Relaxed crystal structures

KCuS (Pnma), relaxed in PBE:
{"group": "Pnma", "cell": {"a": 10.832, "b": 5.33, "c": 6.328}, "sites": [["K", "4c", 0.3476, 0.25, 0.9802], ["Cu", "4a", 0, 0, 0], ["S", "4c", 0.0893, 0.25, 0.2209]]}

BaCu2S2 (C2/m), relaxed in r2SCAN:
{"group": "C2/m", "cell": {"a": 8.323, "b": 5.032, "c": 6.31, "beta": 95.23}, "sites": [["Ba", "2a", 0, 0, 0], ["Cu", "4f", 0.25, 0.25, 0.5], ["S", "4i", 0.6762, 0, 0.2337]]}

SrCu2S2 (C2/m), relaxed in r2SCAN:
{"group": "C2/m", "cell": {"a": 7.628, "b": 4.91, "c": 6.284, "beta": 95.51}, "sites": [["Sr", "2a", 0, 0, 0], ["Cu", "4f", 0.25, 0.25, 0.5], ["S", "4i", 0.6723, 0, 0.2262]]}

LiCuS (Cmcm), relaxed in r2SCAN:
{"group": "Cmcm", "cell": {"a": 4.433, "b": 11.004, "c": 4.911}, "sites": [["Li", "4c", 0, 0.7505, 0.25], ["Cu", "4a", 0, 0, 0], ["S", "4c", 0, 0.1602, 0.25]]}

NaLiCu2S2 (Pmc21), relaxed in r2SCAN:
{"group": "Pmc2_1", "cell": {"a": 5.009, "b": 5.372, "c": 8.654}, "sites": [["Li", "2a", 0, 0.7678, 0.387], ["Na", "2b", 0.5, 0.8219, 0.6786], ["Cu", "4c", 0.2498, 0.6875, 0.0157], ["S", "2a", 0, 0.9617, 0.1263], ["S", "2b", 0.5, 0.4299, 0.8916]]}

BaCuSF (Cmcm), relaxed in r2SCAN:
{"group": "Cmcm", "cell": {"a": 4.387, "b": 17.619, "c": 4.669}, "sites": [["Ba", "4c", 0, 0.3311, 0.25], ["Cu", "4a", 0, 0, 0], ["S", "4c", 0, 0.1022, 0.25], ["F", "4c", 0, 0.751, 0.25]]}

SrCuSF (Cmcm), relaxed in r2SCAN:
{"group": "Cmcm", "cell": {"a": 4.086, "b": 17.373, "c": 4.52}, "sites": [["Sr", "4c", 0, 0.3272, 0.25], ["Cu", "4a", 0, 0, 0], ["S", "4c", 0, 0.1054, 0.25], ["F", "4c", 0, 0.7518, 0.25]]}

Ba3Cu2S2F4 (Cmmm), relaxed in r2SCAN:
{"group": "Cmmm", "cell": {"a": 4.598, "b": 24.01, "c": 4.35}, "sites": [["Ba", "2a", 0, 0, 0], ["Ba", "4j", 0, 0.3756, 0.5], ["Cu", "4e", 0.25, 0.25, 0], ["S", "4i", 0, 0.1744, 0], ["F", "4i", 0, 0.438, 0], ["F", "4j", 0, 0.0632, 0.5]]}

BaCuSF (Cmcm), relaxed in r2SCANh:
{"group": "Cmcm", "cell": {"a": 4.386, "b": 17.637, "c": 4.669}, "sites": [["Ba", "4c", 0, 0.3306, 0.25], ["Cu", "4a", 0, 0, 0], ["S", "4c", 0, 0.1022, 0.25], ["F", "4c", 0, 0.7509, 0.25]]}

Ba3Cu2S2F4 (I4/mmm), relaxed in r2SCAN:
{"group": "I4/mmm", "cell": {"a": 4.174, "c": 24.239}, "sites": [["Ba", "2a", 0, 0, 0], ["Ba", "4e", 0, 0, 0.3675], ["Cu", "4d", 0, 0.5, 0.25], ["S", "4e", 0, 0, 0.198], ["F", "8g", 0, 0.5, 0.0666]]}

Ba3Cu2S2F4 (Fmmm), relaxed in r2SCAN:
{"group": "Fmmm", "cell": {"a": 6.022, "b": 6.11, "c": 24.635}, "sites": [["Ba", "4a", 0, 0, 0], ["Ba", "8i", 0, 0, 0.3734], ["Cu", "8d", 0.25, 0, 0.25], ["S", "8i", 0, 0, 0.1864], ["F", "16j", 0.25, 0.25, 0.0637]]}
